Relaxed structures from a DFT study of N on O's site in amorphous In2O3

They can include metastable forms and reference structures, such as a clean host or a free molecule. Learned potentials proposed many of the starting structures, and made any amorphous part.

A periodic cell (72 In and 108 O atoms), relaxed in r2SCAN:
180
Lattice="13.4364 0 0 0 13.4364 0 0 0 13.4364" pbc="T T T"
O 2.852 11.722 0.007
O 12.768 12.055 0.089
O 1.979 3.787 0.192
O 11.153 4.128 0.266
O 6.26 7.477 0.316
O 12.475 1.748 0.437
In 2.351 8.998 0.521
O 11.158 7.267 0.597
O 0.365 9.535 0.559
In 7.136 9.465 0.592
O 8.657 2.45 0.666
In 7.034 3.687 0.758
O 1.84 7.003 0.788
In 13.304 3.81 0.94
O 9.682 13.309 0.961
In 13.191 7.175 1.17
O 8.127 5.541 1.254
O 5.31 10.425 1.348
O 7.953 11.283 1.29
O 10.852 10.415 1.363
In 2.757 13.285 1.393
O 6.719 0.583 1.643
In 3.741 3.898 1.604
In 10.503 5.433 1.776
In 9.923 8.581 1.781
O 4.542 5.868 1.909
In 12.917 10.916 1.964
O 3.367 1.835 2.316
O 5.747 3.404 2.285
In 6.472 6.59 2.301
In 8.725 1.309 2.412
O 12.652 5.468 2.403
O 7.855 8.406 2.359
O 1.074 0.206 2.484
In 12.474 0.961 2.48
In 6.444 12.117 2.512
O 2.76 8.644 2.658
In 9.815 11.818 2.65
O 0.083 2.829 2.799
O 2.143 4.697 2.884
O 13.145 8.507 2.934
O 4.369 12.804 2.905
O 11.833 12.443 3.025
O 10.648 1.742 3.143
In 3.014 6.53 3.103
In 4.574 9.636 3.129
In 5.388 1.53 3.207
O 10.35 7.191 3.277
O 9.769 4.505 3.423
O 8.355 12.91 3.584
In 1.752 1.814 3.735
O 0.66 11.178 3.713
O 5.593 7.977 3.829
O 7.589 2.119 4.015
O 9.552 10.106 3.972
In 0.313 4.574 4.058
In 1.312 9.317 4.129
O 6.162 10.775 4.113
O 6.954 5.634 4.172
In 7.598 9.275 4.228
In 12.085 7.545 4.509
In 10.426 3.067 4.746
In 9.045 6.048 4.653
O 3.376 10.322 4.729
O 0.113 0.981 4.921
O 5.939 0.182 5.032
O 4.786 2.737 4.954
O 0.386 6.445 5.02
In 4.415 12.147 4.993
In 6.826 3.716 5.13
In 13.085 12.429 5.09
O 3.442 6.217 5.183
O 1.69 3.261 5.312
In 8.009 0.475 5.386
O 12.251 3.867 5.548
In 5.641 6.73 5.574
O 8.034 7.792 5.56
O 12.489 9.379 5.625
In 10.644 10.383 5.715
O 11.102 12.344 5.75
O 8.85 4.266 5.916
O 10.715 6.724 5.932
O 9.708 1.561 6.095
In 3.509 4.151 6.097
O 1.736 8.718 6.067
O 3.354 0.023 6.255
In 13.384 2.323 6.528
O 5.599 4.859 6.523
In 5.055 1.295 6.634
In 3.704 9.458 6.679
In 1.565 6.702 6.753
O 4.98 11.182 6.909
O 8.377 12.563 6.915
O 6.959 2.373 7.005
O 4.988 7.954 7.11
O 0.189 11.933 7.136
In 9.291 7.811 7.306
In 0.463 9.906 7.324
In 11.532 5.428 7.4
In 10.403 13.409 7.42
O 9.907 9.752 7.493
In 9.009 2.949 7.621
O 12.244 1.029 7.787
O 4.131 2.784 7.778
O 2.599 5.216 7.787
O 10.961 3.591 8.026
In 6.756 11.799 7.961
O 13.37 6.082 8.107
O 7.622 6.832 8.085
O 2.511 10.483 8.126
In 3.486 12.347 8.095
O 1.055 2.749 8.211
In 6.002 3.83 8.375
O 5.306 0.013 8.487
O 2.002 7.907 8.625
O 10.345 6.618 8.669
In 6.175 7.985 8.891
O 12.74 9.329 8.904
O 6.864 9.918 8.885
O 9.635 1.356 9.027
In 13.361 13.108 8.981
O 2.055 0.026 9.12
In 2.799 1.995 9.163
O 8.079 4.139 9.167
O 10.923 12.237 9.2
In 0.897 4.464 9.333
In 10.901 10.155 9.374
O 5.171 5.339 9.525
In 3.348 6.345 9.473
In 11.552 2.42 9.672
In 8.644 6.112 9.763
In 0.159 7.612 9.838
O 7.495 12.405 9.841
O 4.411 8.156 9.994
In 2.828 9.543 10.057
O 6.058 2.642 10.248
O 9.372 9.061 10.274
O 13.1 1.23 10.434
O 12.599 4.122 10.389
In 9.383 13.269 10.477
In 5.924 0.466 10.577
O 2.64 3.553 10.573
O 1.521 6.079 10.559
O 3.786 11.354 10.571
In 7.783 10.386 10.712
O 3.817 1.003 10.923
O 7.02 7.14 10.91
O 0.506 12.125 10.939
In 8.119 2.995 10.962
O 12.133 7.199 11.214
O 1.196 9.027 11.197
O 10.187 3.103 11.291
In 2.487 12.805 11.316
In 5.134 4.324 11.379
O 7.916 1.021 11.616
O 9.644 6.135 11.629
O 11.421 10.215 11.671
In 11.599 5.201 11.828
O 3.952 6.017 11.916
In 10.512 8.239 11.917
O 10.898 0.276 11.973
In 5.185 7.758 11.972
O 8.873 11.725 12.006
O 6.341 9.782 12.075
In 0 10.448 12.087
O 7.135 4.465 12.231
In 13.098 0.389 12.325
In 2.897 2.389 12.325
O 5.826 12.785 12.412
O 3.714 9.149 12.517
In 1.962 5.671 12.575
In 4.706 11.05 12.639
In 7.945 6.518 12.802
O 1.78 0.719 12.877
In 10.675 11.793 13.05
In 10.477 2.106 13.145
O 4.665 3.239 13.124
O 13.351 5.5 13.088
O 8.906 8.502 13.264
In 7.714 13.104 13.305

A periodic cell (72 In, 1 N and 107 O atoms, charge +1), relaxed in r2SCAN:
180
Lattice="13.4364 0 0 0 13.4364 0 0 0 13.4364" pbc="T T T"
O 12.972 12.098 0.15
O 1.946 3.901 0.203
O 11.188 4.193 0.231
O 0.137 9.297 0.295
O 6.254 7.505 0.359
O 12.424 1.761 0.483
O 8.631 2.493 0.589
O 11.127 7.331 0.575
In 7.064 9.495 0.664
In 7.059 3.822 0.791
O 1.836 7.113 0.794
In 2.248 9.163 0.774
In 13.313 3.921 0.906
In 13.196 7.267 1.121
In 1.707 12.697 1.051
O 9.734 13.324 1.071
O 10.809 10.454 1.205
O 8.183 5.621 1.271
O 7.975 11.284 1.292
O 5.273 10.54 1.467
In 3.74 3.95 1.608
O 6.92 0.485 1.732
In 10.513 5.455 1.761
In 9.859 8.592 1.817
O 4.586 5.824 1.878
In 12.834 10.613 1.859
O 1.535 10.828 2.141
O 5.871 3.424 2.346
In 8.738 1.428 2.358
O 3.432 2.001 2.382
O 12.664 5.583 2.378
In 6.473 6.595 2.364
In 12.452 1.002 2.53
O 7.735 8.442 2.465
O 1.016 0.281 2.592
O 0.056 2.936 2.735
In 9.922 11.802 2.662
In 6.553 12.005 2.689
O 2.803 8.534 2.815
O 2.189 4.766 2.954
O 13.147 8.745 2.983
O 12.03 12.265 3.086
In 5.366 1.586 3.165
O 10.325 7.071 3.213
In 4.612 9.511 3.212
O 10.575 1.492 3.332
O 9.809 4.309 3.33
In 3.241 6.525 3.315
In 1.791 1.953 3.605
O 4.986 13.047 3.595
O 9.931 9.789 3.669
O 5.273 7.637 3.88
In 0.341 4.654 4.009
In 1.495 9.764 4.05
O 7.572 1.905 4.085
N 8.402 12.216 4.093
O 7.044 5.539 4.192
O 6.118 10.529 4.223
In 7.859 9.409 4.327
In 12.06 7.59 4.444
In 9.096 5.919 4.572
O 13.328 1.214 4.709
In 10.522 3.01 4.782
O 3.471 10.367 4.803
O 4.984 2.538 5.123
In 12.914 12.711 5.094
In 6.871 3.634 5.175
O 0.149 6.343 5.161
O 1.777 3.18 5.344
O 8.48 11.264 5.282
In 4.756 11.988 5.347
In 8.222 0.398 5.394
O 3.282 6.039 5.371
O 0.724 11.186 5.44
O 12.296 3.858 5.547
O 8.004 7.733 5.522
In 5.946 6.783 5.725
In 10.497 10.379 5.651
O 12.169 9.187 5.775
O 8.939 4.13 5.879
O 10.658 6.625 5.854
O 1.683 8.612 5.871
O 11.052 12.309 5.903
O 9.779 1.465 6.235
In 3.583 4.073 6.187
O 6.601 13.036 6.372
In 0.1 2.365 6.483
O 5.667 4.858 6.532
O 3.667 13.401 6.502
In 1.604 6.617 6.671
In 3.527 9.323 6.731
In 5.29 1.224 6.919
In 0.355 9.834 7.023
O 7.063 2.454 7.18
In 9.348 7.729 7.246
O 4.963 7.901 7.166
O 4.903 10.934 7.209
O 12.849 0.463 7.291
In 11.634 5.392 7.263
In 10.777 0.094 7.533
O 9.754 9.729 7.467
In 9.085 2.986 7.696
O 4.213 2.761 7.886
O 2.556 5.113 7.884
O 11.13 3.485 7.952
O 2.236 10.582 8.015
O 13.385 6.129 8.114
O 7.614 6.875 8.091
In 6.727 11.717 8.078
O 0.923 2.756 8.317
In 3.554 12.264 8.296
In 6.059 3.945 8.433
O 2.133 7.926 8.438
O 10.361 6.475 8.583
O 12.741 9.46 8.755
O 5.454 13.33 8.867
O 9.876 1.343 9.028
In 6.126 7.972 8.967
O 2.047 0.07 9.132
O 6.673 9.936 9.132
In 2.745 2.074 9.185
O 8.149 4.17 9.241
O 8.448 11.955 9.239
O 11.333 12.281 9.166
In 13.378 13.187 9.179
In 10.842 10.215 9.251
In 0.905 4.546 9.38
In 3.347 6.391 9.424
O 5.194 5.435 9.562
In 0.133 7.695 9.701
In 11.503 2.673 9.836
In 8.679 6.205 9.785
In 2.78 9.578 9.875
O 4.348 8.196 10.079
O 6.003 2.763 10.332
O 9.453 9.002 10.258
O 12.97 1.359 10.436
O 3.734 11.379 10.408
O 12.594 4.293 10.478
O 1.528 6.216 10.537
In 9.435 13.291 10.47
O 2.578 3.595 10.63
In 5.757 0.667 10.792
In 7.889 10.293 10.752
O 7.023 7.221 10.933
O 3.699 1.092 10.998
O 1.17 9.091 10.984
O 0.448 12.212 10.981
In 8.03 3.045 11.055
O 12.136 7.385 11.154
O 10.079 3.109 11.335
In 2.463 12.831 11.269
In 5.067 4.395 11.437
O 7.837 0.959 11.487
O 11.379 10.368 11.617
O 9.652 6.22 11.656
In 11.63 5.442 11.871
O 10.858 0.292 12.021
O 3.95 6.064 11.968
In 10.543 8.369 11.994
In 13.423 10.419 11.969
O 8.822 11.791 11.997
In 5.112 7.829 12.056
O 6.344 9.833 12.126
In 13.007 0.445 12.308
O 7.097 4.553 12.273
In 2.803 2.436 12.418
O 5.782 12.782 12.433
In 1.962 5.846 12.585
In 4.671 11.032 12.658
O 1.614 0.754 12.834
In 7.939 6.615 12.812
O 3.682 9.172 12.763
In 10.671 11.834 13.045
O 4.632 3.234 13.147
O 13.355 5.619 13.073
O 2.704 11.672 13.067
In 10.495 2.2 13.169
O 8.868 8.588 13.294
In 7.679 13.041 13.346

A periodic cell (72 In, 1 N and 107 O atoms, charge +1), relaxed in HSE06:
180
Lattice="13.4364 0 0 0 13.4364 0 0 0 13.4364" pbc="T T T"
O 12.992 12.092 0.146
O 1.911 3.901 0.193
O 11.2 4.221 0.222
O 0.16 9.303 0.29
O 6.263 7.501 0.36
O 12.419 1.766 0.478
O 11.14 7.338 0.591
O 8.714 2.482 0.653
In 7.074 9.484 0.663
O 1.83 7.116 0.78
In 2.255 9.145 0.789
In 7.208 3.845 0.866
In 13.317 3.939 0.912
In 1.671 12.678 1.003
In 13.205 7.272 1.116
O 9.766 13.269 1.113
O 10.825 10.444 1.22
O 8.221 5.663 1.285
O 7.968 11.268 1.28
O 5.29 10.53 1.482
In 3.752 3.944 1.577
O 6.96 0.461 1.721
In 10.56 5.47 1.777
In 9.868 8.585 1.825
O 4.609 5.802 1.919
In 12.848 10.598 1.854
O 1.545 10.82 2.129
O 5.884 3.392 2.266
In 8.779 1.355 2.369
O 3.462 2.034 2.428
O 12.69 5.585 2.372
In 6.478 6.605 2.375
O 1.024 0.321 2.508
In 12.466 1.007 2.523
O 7.746 8.441 2.469
O 0.053 2.941 2.738
In 9.955 11.78 2.682
In 6.588 11.996 2.696
O 2.828 8.522 2.82
O 2.186 4.781 2.925
O 13.166 8.744 2.988
O 12.057 12.254 3.085
In 5.392 1.605 3.168
O 10.351 7.079 3.23
In 4.632 9.503 3.216
O 10.606 1.495 3.348
O 9.853 4.336 3.344
In 3.252 6.509 3.323
In 1.794 1.953 3.58
O 5.066 13.069 3.62
O 9.932 9.782 3.68
O 5.292 7.638 3.896
In 0.36 4.649 4.009
In 1.514 9.756 4.038
O 7.593 1.913 4.07
N 8.433 12.203 4.102
O 7.063 5.534 4.196
O 6.136 10.523 4.218
In 7.869 9.402 4.326
In 12.074 7.584 4.456
In 9.112 5.914 4.574
O 13.417 1.161 4.702
In 10.515 3.01 4.79
O 3.489 10.377 4.785
O 5.017 2.55 5.128
In 12.92 12.686 5.08
In 6.879 3.638 5.201
O 0.146 6.327 5.163
O 1.792 3.184 5.319
O 8.496 11.262 5.257
In 4.776 11.994 5.342
In 8.202 0.395 5.374
O 3.261 6.025 5.367
O 0.717 11.157 5.421
O 12.298 3.815 5.548
O 8.007 7.734 5.524
In 5.964 6.786 5.736
In 10.504 10.37 5.657
O 12.168 9.175 5.772
O 8.93 4.11 5.873
O 10.651 6.613 5.871
O 1.705 8.603 5.864
O 11.085 12.283 5.919
O 9.748 1.446 6.237
In 3.578 4.082 6.19
In 0.127 2.348 6.449
O 6.613 13.052 6.392
O 5.665 4.871 6.544
O 3.684 13.394 6.49
In 1.597 6.614 6.674
In 3.546 9.338 6.697
In 5.282 1.228 6.915
In 0.365 9.81 7.003
O 7.037 2.472 7.202
O 4.975 7.928 7.152
O 4.906 10.952 7.197
O 12.828 0.485 7.296
In 11.607 5.4 7.3
In 9.332 7.727 7.25
In 10.776 0.097 7.521
O 9.772 9.711 7.465
In 9.054 2.972 7.697
O 4.189 2.754 7.874
O 2.544 5.123 7.879
O 11.062 3.518 7.969
O 2.251 10.557 7.974
O 13.367 6.126 8.119
O 7.594 6.918 8.117
In 6.691 11.753 8.109
O 0.906 2.773 8.281
In 3.529 12.265 8.275
In 6.019 3.934 8.452
O 2.108 7.907 8.453
O 10.316 6.482 8.589
O 12.745 9.445 8.729
O 5.423 13.347 8.872
O 9.871 1.332 9.02
In 6.111 8.018 8.97
O 2.017 0.069 9.097
O 6.662 9.964 9.146
O 11.321 12.269 9.142
In 2.708 2.069 9.158
In 10.864 10.209 9.236
In 13.351 13.209 9.179
O 8.117 4.164 9.25
O 8.389 12.001 9.283
In 0.873 4.541 9.378
In 3.327 6.377 9.431
O 5.138 5.382 9.598
In 0.141 7.698 9.706
In 11.468 2.692 9.828
In 8.646 6.186 9.785
In 2.772 9.571 9.839
O 4.335 8.181 10.081
O 9.456 9.073 10.278
O 12.909 1.362 10.431
O 5.989 2.766 10.358
O 3.691 11.377 10.354
O 12.545 4.317 10.457
O 1.521 6.205 10.544
In 9.421 13.316 10.487
O 2.454 3.554 10.598
In 5.723 0.678 10.798
In 7.881 10.342 10.751
O 6.996 7.183 10.944
O 3.667 1.093 10.968
O 1.165 9.122 10.957
O 0.434 12.223 10.97
In 8.005 3.036 11.059
O 12.12 7.411 11.14
In 2.454 12.828 11.24
O 10.045 3.079 11.33
O 7.812 0.961 11.5
In 5.099 4.411 11.494
O 9.645 6.232 11.643
O 11.391 10.373 11.653
In 11.638 5.479 11.869
O 10.845 0.284 12.043
O 3.949 6.063 12.002
In 10.534 8.389 11.986
In 13.428 10.428 11.969
O 8.826 11.808 12.011
In 5.102 7.827 12.064
O 6.352 9.838 12.133
In 12.989 0.443 12.297
O 7.113 4.517 12.331
In 2.734 2.442 12.373
O 5.779 12.767 12.412
In 1.956 5.839 12.588
In 4.681 11.029 12.699
O 1.586 0.749 12.791
In 7.945 6.624 12.812
O 3.702 9.179 12.802
O 2.735 11.71 13.042
O 4.528 3.224 13.105
O 13.351 5.637 13.069
In 10.664 11.83 13.063
In 10.524 2.232 13.156
O 8.882 8.575 13.307
In 7.661 13.018 13.341

A periodic cell (72 In and 108 O atoms), relaxed in r2SCAN:
180
Lattice="13.4364 0 0 0 13.4364 0 0 0 13.4364" pbc="T T T"
O 1.961 3.813 0.186
O 11.219 4.199 0.212
O 12.978 12.047 0.212
O 0.164 9.215 0.312
O 12.474 1.808 0.42
O 6.285 7.499 0.362
O 11.15 7.223 0.55
In 7.136 9.508 0.587
In 2.272 9.125 0.74
O 8.801 2.453 0.782
In 7.15 3.679 0.805
O 1.882 7.034 0.886
In 13.362 3.862 0.968
In 13.209 7.183 1.117
In 1.682 12.648 1.08
O 8.052 11.341 1.233
O 8.193 5.562 1.266
O 10.812 10.319 1.314
O 10.238 13.277 1.275
O 5.357 10.562 1.391
O 6.879 0.542 1.536
In 3.745 3.885 1.609
In 9.885 8.476 1.726
In 10.53 5.409 1.781
In 12.856 10.514 1.898
O 4.56 5.802 1.975
O 1.559 10.776 2.138
In 12.223 0.835 2.303
O 5.831 3.392 2.288
In 6.483 6.552 2.321
O 3.337 1.957 2.438
O 12.662 5.502 2.364
O 7.871 8.463 2.353
In 8.766 1.221 2.458
O 0.801 0.167 2.627
In 6.57 12.106 2.567
In 9.878 11.684 2.695
O 13.366 2.797 2.817
O 2.044 4.679 2.823
O 2.943 8.543 2.76
O 13.216 8.665 2.994
In 2.959 6.483 3.081
In 4.729 9.582 3.143
In 5.327 1.583 3.167
O 11.981 12.082 3.185
O 10.364 7.155 3.264
O 10.63 1.516 3.422
O 9.846 4.398 3.414
O 4.903 13.018 3.432
O 8.42 12.825 3.604
In 1.689 1.867 3.665
O 5.72 7.918 3.86
In 1.588 9.658 4.017
O 7.485 1.873 4.097
In 0.265 4.569 4.051
O 9.578 10.134 4.112
O 6.992 5.533 4.168
O 6.302 10.71 4.169
In 7.686 9.192 4.288
In 12.071 7.631 4.529
In 9.074 5.952 4.643
O 3.585 10.286 4.744
In 10.514 3.04 4.835
In 13.135 12.602 4.861
O 0.266 6.39 5.035
O 0.35 1.037 5.107
O 4.902 2.575 5.067
In 6.86 3.615 5.158
O 3.452 6.125 5.163
O 1.719 3.339 5.32
O 0.973 11.141 5.335
In 4.688 12.021 5.252
In 8.203 0.319 5.448
O 12.3 3.852 5.615
In 5.649 6.684 5.586
O 8.069 7.676 5.575
O 12.107 9.309 5.727
O 8.869 4.159 5.887
O 10.709 6.617 5.912
O 1.69 8.622 5.899
In 10.451 10.651 5.928
In 3.555 4.086 6.118
O 6.399 13.057 6.141
O 9.783 1.509 6.179
O 11.859 12.095 6.434
O 3.527 13.405 6.353
O 5.624 4.819 6.523
In 0.105 2.415 6.601
In 1.615 6.649 6.626
In 3.537 9.354 6.726
In 5.167 1.238 6.809
O 8.958 12.23 6.757
In 0.286 9.967 6.946
O 7.001 2.406 7.135
O 4.942 7.884 7.138
O 4.893 10.963 7.159
In 9.367 7.768 7.276
In 11.61 5.451 7.411
In 10.591 0.012 7.511
O 9.856 9.708 7.63
In 9.014 2.948 7.666
O 4.159 2.775 7.838
O 2.617 5.202 7.771
O 12.383 1.094 7.853
In 6.835 11.82 7.872
O 10.958 3.62 8.003
O 2.214 10.588 7.988
O 0.003 6.158 8.102
O 7.648 6.882 8.12
In 3.482 12.29 8.175
O 1.089 2.814 8.338
In 6.013 3.88 8.413
O 2.176 7.936 8.462
O 10.39 6.608 8.686
O 5.267 13.411 8.659
O 12.833 9.494 8.769
In 6.189 8.064 8.876
O 6.933 9.967 8.862
O 1.957 0.039 9.1
O 9.713 1.367 9.053
In 2.82 2.014 9.224
O 8.088 4.172 9.203
In 13.257 13.281 9.242
O 11.112 12.31 9.333
In 0.977 4.554 9.408
In 3.421 6.414 9.356
In 10.962 10.189 9.371
O 5.169 5.344 9.59
In 11.537 2.591 9.705
In 0.194 7.699 9.704
O 7.652 12.427 9.722
In 8.665 6.157 9.779
In 2.792 9.567 9.828
O 4.435 8.219 10.04
O 6.022 2.657 10.283
O 12.575 4.312 10.334
O 9.424 9.148 10.333
O 3.738 11.345 10.4
O 1.622 6.21 10.537
In 9.417 13.316 10.512
In 5.879 0.498 10.583
O 13.048 1.447 10.574
O 2.676 3.57 10.666
In 7.808 10.435 10.69
O 7.024 7.162 10.938
O 3.732 0.999 10.965
In 8.057 3.021 10.981
O 1.225 9.084 11.016
O 0.392 12.207 10.985
O 12.179 7.365 11.149
In 2.439 12.783 11.232
O 10.123 3.132 11.269
In 5.054 4.288 11.433
O 7.867 1.024 11.633
O 9.675 6.193 11.636
O 11.432 10.326 11.719
In 11.667 5.384 11.835
In 10.534 8.317 11.937
In 5.165 7.762 12.019
In 0.039 10.401 12.014
O 8.872 11.799 12.046
O 10.865 0.296 12.063
O 4.015 6.002 12.053
O 6.352 9.819 12.065
In 13.017 0.418 12.345
O 7.115 4.452 12.29
O 5.722 12.716 12.305
In 2.843 2.335 12.419
In 2.021 5.769 12.6
In 4.624 10.976 12.566
In 7.944 6.536 12.798
O 3.731 9.087 12.768
O 1.653 0.667 12.877
In 10.519 2.238 13.103
O 13.414 5.564 13.056
O 2.626 11.56 13.051
In 10.691 11.818 13.12
O 4.63 3.158 13.161
O 8.888 8.522 13.242
In 7.561 13.04 13.225

A periodic cell (72 In and 108 O atoms), relaxed in HSE06:
180
Lattice="13.4364 0 0 0 13.4364 0 0 0 13.4364" pbc="T T T"
O 1.924 3.822 0.178
O 11.225 4.222 0.225
O 12.994 12.038 0.196
O 0.186 9.221 0.31
O 12.47 1.815 0.409
O 6.289 7.511 0.368
O 11.164 7.221 0.576
In 7.146 9.509 0.588
In 2.284 9.121 0.746
O 8.85 2.437 0.81
In 7.261 3.707 0.878
O 1.887 7.047 0.885
In 13.363 3.878 0.979
In 1.653 12.64 1.038
In 13.222 7.197 1.134
O 8.07 11.324 1.234
O 8.206 5.594 1.285
O 10.828 10.306 1.332
O 10.297 13.248 1.31
O 5.379 10.559 1.401
O 6.938 0.505 1.512
In 3.746 3.866 1.583
In 9.894 8.471 1.729
In 10.58 5.428 1.815
In 12.871 10.504 1.895
O 4.583 5.771 1.976
O 1.571 10.773 2.121
O 5.832 3.346 2.212
In 12.225 0.834 2.289
In 6.483 6.563 2.324
O 12.687 5.515 2.38
O 7.888 8.461 2.354
In 8.791 1.185 2.46
O 3.361 1.983 2.483
O 0.802 0.198 2.557
In 6.604 12.098 2.562
In 9.914 11.67 2.714
O 13.374 2.809 2.811
O 2.044 4.697 2.799
O 2.965 8.539 2.766
O 13.235 8.665 3.006
In 2.985 6.474 3.055
In 4.746 9.591 3.142
In 5.343 1.606 3.198
O 12.021 12.059 3.191
O 10.384 7.169 3.279
O 10.646 1.523 3.417
O 9.856 4.421 3.423
O 4.98 13.042 3.452
In 1.683 1.863 3.637
O 8.451 12.816 3.605
O 5.725 7.919 3.851
In 1.604 9.658 4.003
O 7.503 1.882 4.094
In 0.29 4.567 4.059
O 9.579 10.143 4.128
O 6.987 5.528 4.176
O 6.325 10.701 4.162
In 7.701 9.184 4.283
In 12.081 7.619 4.545
In 9.076 5.954 4.652
O 3.596 10.333 4.712
In 10.503 3.038 4.829
In 13.135 12.585 4.877
O 0.416 0.992 5.092
O 4.936 2.581 5.093
O 3.47 6.09 5.123
O 0.251 6.368 5.077
In 6.872 3.616 5.196
O 1.73 3.33 5.297
O 0.948 11.1 5.331
In 4.729 12.046 5.254
In 8.218 0.308 5.436
In 5.582 6.653 5.547
O 12.302 3.804 5.583
O 8.112 7.684 5.564
O 12.114 9.28 5.749
O 8.869 4.153 5.89
O 10.711 6.598 5.927
O 1.732 8.604 5.89
In 10.459 10.628 5.933
In 3.548 4.078 6.121
O 9.763 1.516 6.182
O 6.426 13.083 6.164
O 11.822 12.097 6.392
O 3.574 13.399 6.382
O 5.615 4.823 6.541
In 0.101 2.386 6.561
In 1.594 6.65 6.656
In 3.565 9.399 6.667
O 8.968 12.23 6.747
In 5.187 1.242 6.839
In 0.312 9.915 6.94
O 4.938 7.918 7.071
O 4.921 10.981 7.138
O 6.991 2.436 7.176
In 9.354 7.757 7.282
In 11.588 5.455 7.438
In 10.59 0.012 7.499
O 9.861 9.688 7.625
In 9.008 2.952 7.676
O 12.406 1.044 7.79
O 4.142 2.759 7.845
O 2.626 5.222 7.75
In 6.865 11.834 7.88
O 10.951 3.619 8.008
O 2.259 10.563 7.959
O 13.413 6.138 8.134
O 7.626 6.932 8.159
In 3.51 12.283 8.188
O 1.046 2.852 8.291
In 5.983 3.887 8.435
O 2.118 7.908 8.5
O 10.337 6.584 8.686
O 5.312 13.39 8.69
In 6.137 8.107 8.816
O 12.829 9.489 8.753
O 6.887 9.984 8.882
O 9.735 1.364 9.047
O 1.945 0.029 9.069
In 2.749 2.02 9.182
O 8.069 4.17 9.225
In 13.243 13.289 9.23
In 10.966 10.204 9.346
O 11.131 12.309 9.317
In 0.905 4.536 9.442
In 3.374 6.383 9.389
O 5.106 5.304 9.623
In 11.49 2.612 9.727
In 0.191 7.705 9.721
O 7.767 12.368 9.684
In 8.625 6.157 9.795
In 2.781 9.553 9.801
O 4.419 8.195 10.022
O 5.999 2.689 10.314
O 9.438 9.193 10.334
O 12.518 4.316 10.382
O 3.702 11.337 10.379
In 9.43 13.325 10.515
In 5.81 0.558 10.611
O 12.986 1.441 10.55
O 2.512 3.533 10.625
O 1.591 6.191 10.56
In 7.812 10.449 10.682
O 3.683 1.017 10.928
In 8.029 3.013 10.998
O 7.001 7.105 10.985
O 1.215 9.119 10.999
O 0.383 12.219 10.975
O 12.16 7.391 11.146
In 2.425 12.787 11.213
O 10.076 3.096 11.285
In 5.101 4.328 11.495
O 7.823 1.007 11.592
O 9.668 6.208 11.638
O 11.431 10.335 11.746
In 11.668 5.435 11.871
In 10.52 8.342 11.924
In 5.167 7.766 12.017
In 0.03 10.413 12.014
O 10.85 0.292 12.085
O 3.998 6.017 12.06
O 6.365 9.83 12.067
O 8.871 11.812 12.063
In 12.995 0.419 12.327
O 5.709 12.711 12.272
In 2.761 2.361 12.364
O 7.126 4.42 12.351
In 4.624 10.975 12.546
In 2.011 5.773 12.617
O 1.621 0.674 12.838
In 7.953 6.547 12.816
O 3.745 9.097 12.781
O 2.658 11.603 13.034
In 10.54 2.263 13.108
O 4.524 3.161 13.112
O 13.409 5.595 13.079
In 10.68 11.815 13.137
O 8.902 8.518 13.25
In 7.54 13.024 13.194
